Relaxed point defects in KNa9In2O8 (Pnma)

Each is one defect in a periodic cell, named by the atoms that it adds and removes. Nearby atoms may have rearranged, and its site needn't be the most stable one. Unless it was free, the lattice is the bulk crystal's, which may come from another functional.

F in place of one O atom (FIn16K8Na72O63, charge +1), relaxed in r2SCAN:
160
Lattice="0 7.2332 -9.0706 0 -7.2332 -9.0706 -17.9143 0 0" pbc="T T T"
Na -4.931 -0.282 -17.675
Na -7.71 0.254 -17.74
Na -2.162 0.042 -17.198
O -9.573 -0.192 -16.327
O -12.844 0.115 -16.205
In -8.367 -1.825 -15.808
O -3.899 0.113 -15.532
In -5.109 1.808 -15.515
O -0.594 -0.171 -15.428
Na -5.395 -1.822 -15.247
Na -2.603 -1.806 -15.182
K -8.347 1.808 -14.966
Na -2.035 1.809 -14.99
Na -11.125 0.029 -14.56
O -15.711 -1.805 -14.542
O -15.091 1.809 -14.413
Na -13.9 -0.293 -14.06
O -7.411 -1.83 -13.983
Na -16.658 0.265 -14.029
O -11.987 -1.804 -13.574
O -5.986 1.809 -13.631
Na -4.021 -3.915 -13.161
Na -1.258 -3.361 -13.198
Na -1.254 -0.262 -13.201
O -10.572 1.809 -13.204
Na -1.254 3.88 -13.2
Na -4.004 0.287 -13.144
Na -4.005 3.331 -13.145
O -2.801 -1.81 -12.781
Na -6.796 -3.594 -12.671
Na -6.757 -0.085 -12.69
O -2.198 1.809 -12.665
Na -6.758 3.704 -12.689
K -9.553 -1.851 -12.353
Na -15.899 -1.811 -12.22
Na -15.341 1.809 -12.036
Na -12.593 1.806 -12.035
O -17.313 -3.786 -11.784
O -17.311 0.176 -11.798
O -17.31 3.444 -11.797
O -14.026 -3.492 -11.66
In -12.816 -1.801 -11.683
O -13.998 -0.08 -11.648
In -9.381 1.809 -11.59
O -13.996 3.695 -11.649
In -0.597 -5.425 -11.261
In -0.594 1.811 -11.265
O -5.082 -3.51 -11.009
In -3.851 -1.824 -11.002
O -5.081 -0.132 -11.023
O -5.08 3.751 -11.024
In -3.85 5.443 -11.002
O -8.373 -3.784 -10.884
O -8.394 0.171 -10.885
O -8.394 3.445 -10.886
Na -3.559 -5.425 -10.723
Na -6.27 1.811 -10.67
Na -3.535 1.809 -10.699
Na -6.357 -5.424 -10.631
Na -6.886 -1.853 -10.453
Na -6.886 5.471 -10.454
K -0.595 -1.811 -10.332
K -0.595 5.428 -10.331
O -11.169 -5.424 -10.017
Na -15.762 -3.572 -10.008
Na -15.792 -0.029 -10.018
F -11.135 1.812 -9.986
Na -15.787 3.647 -10.017
O -11.756 -1.765 -9.9
O -11.755 5.383 -9.901
Na -13.007 -3.917 -9.534
Na -10.243 -3.362 -9.481
Na -10.177 -0.289 -9.481
Na -13.094 0.206 -9.479
Na -13.088 3.405 -9.48
Na -10.176 3.906 -9.482
O -1.572 -5.424 -9.443
O -1.552 1.808 -9.44
O -3.03 -1.811 -9.106
O -3.03 5.428 -9.106
O -14.891 -5.424 -9.034
O -14.864 1.808 -9.033
Na -7.711 -3.869 -8.667
O -16.337 -1.797 -8.697
Na -7.645 0.26 -8.669
Na -7.645 3.359 -8.669
O -16.336 5.415 -8.697
Na -4.931 -3.333 -8.604
Na -4.901 -0.31 -8.619
Na -4.902 3.928 -8.619
O -6.105 1.81 -8.287
O -6.19 -5.423 -8.21
Na -2.163 -3.658 -8.127
O -6.766 -1.809 -8.136
Na -2.149 0.036 -8.126
Na -2.15 3.581 -8.126
O -6.766 5.427 -8.137
K -17.335 -5.424 -7.82
K -17.319 1.809 -7.805
Na -11.023 -5.425 -7.698
Na -11.004 1.809 -7.59
Na -11.565 -1.812 -7.492
Na -11.565 5.429 -7.495
Na -14.365 -1.835 -7.411
Na -14.363 5.451 -7.413
O -9.572 -3.422 -7.254
O -9.547 -0.132 -7.287
O -9.547 3.754 -7.288
In -14.067 -5.425 -7.14
O -12.846 -3.73 -7.133
O -12.817 0.129 -7.141
In -14.063 1.809 -7.124
O -12.819 3.49 -7.142
In -17.318 -1.803 -6.88
In -17.318 5.422 -6.88
In -8.368 -1.785 -6.739
O -3.9 -3.729 -6.461
O -3.88 0.107 -6.483
In -5.08 1.81 -6.483
O -3.879 3.511 -6.482
O -0.595 -3.444 -6.357
O -0.586 3.781 -6.35
O -0.586 -0.163 -6.35
Na -5.395 -1.793 -6.175
Na -2.603 -1.808 -6.112
Na -2.021 1.808 -5.921
K -8.345 1.811 -5.796
Na -11.127 -3.646 -5.489
O -15.713 -1.81 -5.47
Na -11.111 0.031 -5.471
Na -11.111 3.59 -5.471
O -15.091 1.809 -5.338
Na -16.658 -3.879 -4.957
Na -13.902 -3.322 -4.988
Na -13.892 -0.295 -4.984
Na -13.891 3.914 -4.984
O -7.413 -1.787 -4.914
Na -16.652 0.263 -4.937
Na -16.651 3.356 -4.937
O -5.92 1.809 -4.592
O -11.985 -1.811 -4.504
O -10.522 1.811 -4.176
Na -1.258 -0.255 -4.127
Na -4.023 0.3 -4.09
O -2.802 -1.805 -3.712
Na -6.799 -0.02 -3.603
O -2.196 1.809 -3.599
K -9.553 -1.764 -3.281
Na -15.9 -1.803 -3.149
Na -15.313 1.81 -2.935
Na -12.526 1.809 -2.903
O -17.313 0.17 -2.714
In -12.819 -1.812 -2.612
O -14.027 -0.122 -2.588
In -9.56 1.81 -2.348
O -5.083 -0.105 -1.939
O -8.373 0.17 -1.814
Na -15.762 -0.042 -0.937
Na -13.007 0.302 -0.464
Na -10.243 -0.253 -0.411

F in place of one O atom (FIn16K8Na72O63, charge -1), loosely relaxed in r2SCAN:
160
Lattice="0 7.2332 -9.0706 0 -7.2332 -9.0706 -17.9143 0 0" pbc="T T T"
Na -4.938 -0.292 -17.685
Na -7.702 0.251 -17.732
Na -2.16 0.041 -17.199
O -9.566 -0.181 -16.352
O -12.868 0.097 -16.218
In -8.375 -1.823 -15.8
O -3.872 0.116 -15.549
In -5.099 1.808 -15.54
O -0.596 -0.172 -15.423
Na -5.399 -1.811 -15.245
Na -2.601 -1.807 -15.177
K -8.355 1.811 -14.955
Na -2.058 1.809 -14.991
Na -11.12 0.021 -14.568
O -15.719 -1.805 -14.546
O -15.124 1.808 -14.434
Na -13.88 -0.277 -14.062
O -7.374 -1.834 -13.983
Na -16.655 0.253 -14.019
O -12.007 -1.811 -13.583
O -5.915 1.808 -13.642
O -10.64 1.812 -13.271
Na -4.025 -3.912 -13.152
Na -1.26 -3.365 -13.198
Na -1.259 -0.255 -13.203
Na -4.016 0.294 -13.151
Na -4.016 3.323 -13.151
Na -1.26 3.872 -13.204
O -2.79 -1.809 -12.785
Na -6.797 -3.586 -12.666
Na -6.768 -0.066 -12.682
O -2.191 1.808 -12.663
Na -6.769 3.682 -12.682
K -9.539 -1.82 -12.37
Na -15.848 -1.807 -12.22
Na -15.328 1.808 -12.048
Na -12.551 1.812 -11.999
O -17.319 -3.785 -11.783
O -17.322 0.17 -11.798
O -17.322 3.448 -11.798
O -14.038 -3.484 -11.656
In -12.803 -1.795 -11.68
In -9.322 1.807 -11.665
O -14.035 3.717 -11.65
O -14.034 -0.098 -11.65
In -0.592 -5.425 -11.251
In -0.593 1.809 -11.26
O -5.056 -3.515 -11.012
In -3.853 -1.814 -11.003
O -5.036 -0.104 -11.018
O -5.036 3.722 -11.018
In -3.854 5.432 -11.003
O -8.354 -3.782 -10.889
O -8.339 0.135 -10.854
O -8.34 3.479 -10.855
Na -3.571 -5.425 -10.7
Na -3.547 1.809 -10.697
Na -6.371 -5.425 -10.637
Na -6.31 1.809 -10.638
Na -6.92 -1.817 -10.446
Na -6.921 5.434 -10.448
K -0.594 -1.81 -10.346
K -0.594 5.428 -10.347
O -11.167 -5.425 -10.028
Na -15.752 -3.562 -10.003
Na -15.789 -0.03 -10.015
Na -15.79 3.648 -10.016
O -11.779 -1.761 -9.879
F -11.346 1.812 -9.873
O -11.778 5.379 -9.88
Na -12.983 -3.902 -9.533
Na -10.221 -3.337 -9.51
Na -10.199 -0.234 -9.519
Na -13.094 0.228 -9.486
Na -13.094 3.391 -9.487
Na -10.2 3.851 -9.521
O -1.563 -5.425 -9.432
O -1.553 1.809 -9.434
O -3.009 -1.81 -9.111
O -3.009 5.428 -9.112
O -14.907 -5.425 -9.04
O -14.914 1.809 -9.015
Na -7.703 -3.868 -8.66
O -16.353 -1.793 -8.703
O -16.352 5.41 -8.702
Na -4.937 -3.324 -8.614
Na -4.922 -0.3 -8.617
Na -7.675 0.277 -8.641
Na -7.675 3.342 -8.641
Na -4.923 3.917 -8.619
O -6.147 -5.425 -8.258
O -6.096 1.81 -8.275
Na -2.159 -3.656 -8.128
O -6.745 -1.804 -8.121
Na -2.158 0.039 -8.129
Na -2.158 3.58 -8.129
O -6.745 5.421 -8.122
K -17.319 -5.424 -7.797
K -17.327 1.809 -7.789
Na -11.002 -5.424 -7.7
Na -11.006 1.81 -7.582
Na -11.549 -1.801 -7.511
Na -11.547 5.421 -7.511
Na -14.355 -1.819 -7.416
Na -14.355 5.441 -7.416
O -9.568 -3.432 -7.283
O -9.562 -0.13 -7.284
O -9.564 3.753 -7.285
In -14.056 -5.424 -7.148
O -12.871 -3.71 -7.148
O -12.851 0.116 -7.13
In -14.064 1.811 -7.12
O -12.854 3.507 -7.128
In -17.322 -1.802 -6.882
In -17.321 5.42 -6.881
In -8.376 -1.79 -6.73
O -3.872 -3.733 -6.478
O -3.862 0.115 -6.477
In -5.085 1.809 -6.472
O -3.862 3.504 -6.476
O -0.596 -3.444 -6.353
O -0.591 -0.163 -6.345
O -0.59 3.781 -6.345
Na -5.399 -1.805 -6.171
Na -2.602 -1.809 -6.108
Na -2.046 1.809 -5.915
K -8.354 1.813 -5.779
Na -11.123 -3.635 -5.5
O -15.72 -1.809 -5.476
Na -11.111 0.025 -5.472
Na -11.111 3.595 -5.471
O -15.112 1.809 -5.335
Na -13.882 -3.336 -4.991
Na -13.885 -0.297 -4.981
Na -13.884 3.915 -4.979
Na -16.654 -3.869 -4.949
O -7.375 -1.782 -4.912
Na -16.646 0.254 -4.93
Na -16.645 3.365 -4.929
O -5.907 1.809 -4.576
O -12.007 -1.803 -4.513
O -10.539 1.81 -4.186
Na -1.261 -0.251 -4.127
Na -4.025 0.296 -4.082
O -2.791 -1.806 -3.715
Na -6.798 -0.029 -3.597
O -2.194 1.809 -3.585
K -9.54 -1.796 -3.301
Na -15.85 -1.809 -3.152
Na -15.31 1.809 -2.925
Na -12.514 1.809 -2.91
O -17.319 0.168 -2.713
In -12.804 -1.82 -2.61
O -14.038 -0.13 -2.585
In -9.547 1.808 -2.361
O -5.056 -0.101 -1.941
O -8.355 0.164 -1.819
Na -15.752 -0.054 -0.933
Na -12.983 0.287 -0.462
Na -10.221 -0.279 -0.438

F in place of one O atom (FIn16K8Na72O63, atomic moments summing to 0.5 μB), loosely relaxed in r2SCAN:
160
Lattice="0 7.2332 -9.0706 0 -7.2332 -9.0706 -17.9143 0 0" pbc="T T T"
Na -4.935 -0.288 -17.682
Na -7.706 0.255 -17.737
Na -2.16 0.042 -17.199
O -9.569 -0.187 -16.342
O -12.856 0.104 -16.215
In -8.366 -1.823 -15.807
O -3.884 0.117 -15.545
In -5.107 1.809 -15.527
O -0.596 -0.173 -15.424
Na -5.395 -1.818 -15.249
Na -2.604 -1.803 -15.182
K -8.351 1.812 -14.952
Na -2.044 1.81 -14.989
Na -11.125 0.023 -14.567
O -15.715 -1.807 -14.545
O -15.111 1.808 -14.427
Na -13.89 -0.29 -14.062
O -7.389 -1.837 -13.987
Na -16.657 0.256 -14.022
O -12.002 -1.812 -13.582
O -5.948 1.808 -13.635
Na -4.023 -3.913 -13.158
Na -1.259 -3.363 -13.2
Na -1.257 -0.257 -13.2
Na -4.012 0.293 -13.15
O -10.614 1.808 -13.243
Na -4.014 3.327 -13.151
Na -1.258 3.876 -13.202
O -2.794 -1.81 -12.783
Na -6.791 -3.589 -12.662
Na -6.768 -0.076 -12.687
O -2.193 1.81 -12.666
Na -6.767 3.693 -12.686
K -9.547 -1.842 -12.366
Na -15.877 -1.813 -12.222
Na -15.332 1.808 -12.039
Na -12.571 1.808 -12.024
O -17.317 -3.786 -11.785
O -17.314 0.173 -11.796
O -17.317 3.447 -11.795
O -14.033 -3.49 -11.66
In -12.81 -1.798 -11.682
O -14.015 -0.088 -11.651
O -14.015 3.705 -11.652
In -9.358 1.802 -11.627
In -0.596 -5.426 -11.261
In -0.594 1.808 -11.262
O -5.067 -3.512 -11.009
In -3.851 -1.818 -11.003
O -5.056 -0.117 -11.024
O -5.058 3.737 -11.026
In -3.852 5.438 -11.006
O -8.363 -3.785 -10.883
O -8.364 0.147 -10.871
O -8.366 3.462 -10.873
Na -3.564 -5.425 -10.715
Na -6.293 1.809 -10.675
Na -3.542 1.809 -10.699
Na -6.36 -5.424 -10.634
Na -6.908 5.451 -10.456
Na -6.91 -1.825 -10.45
K -0.596 -1.808 -10.342
K -0.596 5.43 -10.341
O -11.168 -5.428 -10.021
Na -15.758 -3.572 -10.01
Na -15.782 -0.031 -10.018
Na -15.783 3.648 -10.019
O -11.77 -1.768 -9.889
F -11.21 1.803 -9.941
O -11.763 5.379 -9.895
Na -12.999 -3.913 -9.534
Na -10.237 -3.356 -9.491
Na -10.178 -0.278 -9.5
Na -13.075 0.224 -9.486
Na -13.076 3.389 -9.486
Na -10.179 3.882 -9.502
O -1.566 -5.424 -9.441
O -1.549 1.81 -9.436
O -3.016 -1.81 -9.11
O -3.017 5.428 -9.112
O -14.901 -5.425 -9.036
O -14.882 1.809 -9.028
Na -7.706 -3.864 -8.661
O -16.346 -1.798 -8.703
Na -7.656 0.274 -8.656
Na -7.656 3.353 -8.662
O -16.346 5.414 -8.701
Na -4.935 -3.326 -8.61
Na -4.907 -0.304 -8.622
Na -4.908 3.923 -8.624
O -6.096 1.813 -8.284
O -6.169 -5.423 -8.234
Na -2.16 -3.657 -8.128
O -6.752 -1.802 -8.13
Na -2.15 0.037 -8.127
Na -2.151 3.582 -8.126
O -6.752 5.426 -8.134
K -17.327 -5.427 -7.807
K -17.319 1.806 -7.798
Na -11.011 -5.431 -7.7
Na -10.991 1.803 -7.597
Na -11.562 -1.81 -7.495
Na -11.555 5.422 -7.503
Na -14.358 -1.828 -7.422
Na -14.355 5.441 -7.42
O -9.569 -3.422 -7.268
O -9.548 -0.129 -7.283
O -9.55 3.755 -7.287
In -14.062 -5.427 -7.144
O -12.858 -3.723 -7.143
O -12.832 0.124 -7.14
In -14.063 1.81 -7.124
O -12.835 3.497 -7.14
In -17.318 -1.803 -6.883
In -17.317 5.423 -6.882
In -8.367 -1.787 -6.732
O -3.885 -3.732 -6.473
O -3.868 0.112 -6.482
In -5.083 1.811 -6.479
O -3.868 3.508 -6.48
O -0.594 -3.444 -6.355
O -0.587 -0.164 -6.349
O -0.585 3.78 -6.349
Na -5.395 -1.796 -6.175
Na -2.604 -1.81 -6.114
Na -2.029 1.81 -5.92
K -8.346 1.817 -5.785
Na -11.126 -3.642 -5.497
O -15.715 -1.81 -5.475
Na -11.11 0.031 -5.474
Na -11.112 3.586 -5.476
O -15.103 1.808 -5.339
Na -13.892 -3.328 -4.992
Na -13.885 -0.297 -4.987
Na -13.885 3.916 -4.985
Na -16.657 -3.872 -4.949
O -7.388 -1.781 -4.913
Na -16.649 0.256 -4.935
Na -16.649 3.36 -4.934
O -5.907 1.811 -4.582
O -12.002 -1.805 -4.514
O -10.532 1.81 -4.177
Na -1.26 -0.253 -4.13
Na -4.026 0.299 -4.089
O -2.796 -1.805 -3.715
Na -6.796 -0.023 -3.597
O -2.195 1.809 -3.596
K -9.547 -1.783 -3.296
Na -15.879 -1.803 -3.151
Na -15.308 1.808 -2.934
Na -12.521 1.809 -2.905
O -17.317 0.169 -2.716
In -12.81 -1.819 -2.612
O -14.033 -0.128 -2.589
In -9.555 1.809 -2.353
O -5.068 -0.101 -1.94
O -8.364 0.167 -1.818
Na -15.758 -0.046 -0.938
Na -12.994 0.291 -0.465
Na -10.23 -0.269 -0.428
